Relaxed surfaces of CaAl2Ge2 (P-3m1)

Miller indices refer to the conventional cell with roughly a = 4.2 Å, c = 7.2 Å. A slab's termination, or an adsorbate's site, needn't be the most stable one. Unless it was free, the lattice is the bulk crystal's, which may come from another functional.

A (01-11) slab (10 Al, 5 Ca and 10 Ge atoms), relaxed in r2SCAN:
25
Lattice="4.1694 0 0 -2.0847 8.009 0 0 0 29.8104" pbc="T T F"
Al 2.085 4.503 7.865
Ge 0 5.803 8.132
Ge 2.085 2.178 8.55
Ca 2.085 7.981 8.5
Al 0 3.365 9.455
Al 0 6.132 10.707
Ge 2.085 7.397 11.436
Ca 2.085 1.626 11.663
Ge 0 3.839 11.94
Al 2.085 5.082 12.654
Al 2.085 7.794 13.948
Ge 2.085 1.037 14.652
Ca 0 3.256 14.905
Ge 2.085 5.475 15.158
Al 0 6.727 15.863
Al 2.085 1.43 17.157
Ge 0 2.673 17.87
Ca 2.085 4.886 18.148
Ge 0 7.124 18.375
Al 0 0.38 19.103
Al 0 3.147 20.355
Ge 2.085 4.334 21.261
Ca 0 6.54 21.31
Ge 0 0.709 21.678
Al 2.085 2.009 21.945

A (01-12) slab (24 Al, 12 Ca and 24 Ge atoms), relaxed in r2SCAN:
60
Lattice="8.3388 0 0 0 10.1616 0 0 0 30.2616" pbc="T T F"
Ca 0 9.8 7.685
Ge 2.097 7.935 7.898
Ge 6.242 7.935 7.898
Al 0 6.584 8.101
Al 4.169 6.659 8.056
Ge 4.169 4.661 9.437
Ge 0 4.584 9.491
Al 2.071 6.051 9.923
Al 6.268 6.051 9.923
Ca 2.127 2.557 10.155
Ca 6.212 2.557 10.155
Al 2.117 9.097 10.199
Al 6.222 9.097 10.199
Ge 0 0.388 10.474
Ge 4.169 0.372 10.469
Ge 2.083 7.321 12.123
Ge 6.256 7.321 12.123
Al 0 8.706 12.389
Al 4.169 8.74 12.394
Ca 0 5.136 12.582
Ca 4.169 5.151 12.563
Al 4.169 1.503 12.771
Al 0 1.55 12.771
Ge 2.094 2.952 13.078
Ge 6.245 2.952 13.078
Ge 0 9.887 14.63
Ge 4.169 9.864 14.676
Al 2.092 1.118 14.938
Al 6.247 1.118 14.938
Ca 2.087 7.698 15.131
Ca 6.252 7.698 15.131
Al 2.092 4.117 15.324
Al 6.247 4.117 15.324
Ge 0 5.509 15.631
Ge 4.169 5.533 15.585
Ge 2.094 2.283 17.184
Ge 6.245 2.283 17.184
Al 0 3.684 17.49
Al 4.169 3.732 17.491
Ca 0 0.099 17.68
Ca 4.169 0.084 17.698
Al 0 6.69 17.872
Al 4.169 6.657 17.867
Ge 2.083 8.075 18.139
Ge 6.256 8.075 18.139
Ge 0 4.847 19.788
Ge 4.169 4.863 19.793
Ca 2.127 2.678 20.106
Ca 6.212 2.678 20.106
Al 2.117 6.299 20.063
Al 6.222 6.299 20.063
Al 2.071 9.346 20.338
Al 6.268 9.346 20.338
Ge 4.169 0.574 20.825
Ge 0 0.651 20.77
Al 4.169 8.738 22.206
Al 0 8.813 22.161
Ge 2.097 7.461 22.363
Ge 6.242 7.461 22.363
Ca 0 5.596 22.576
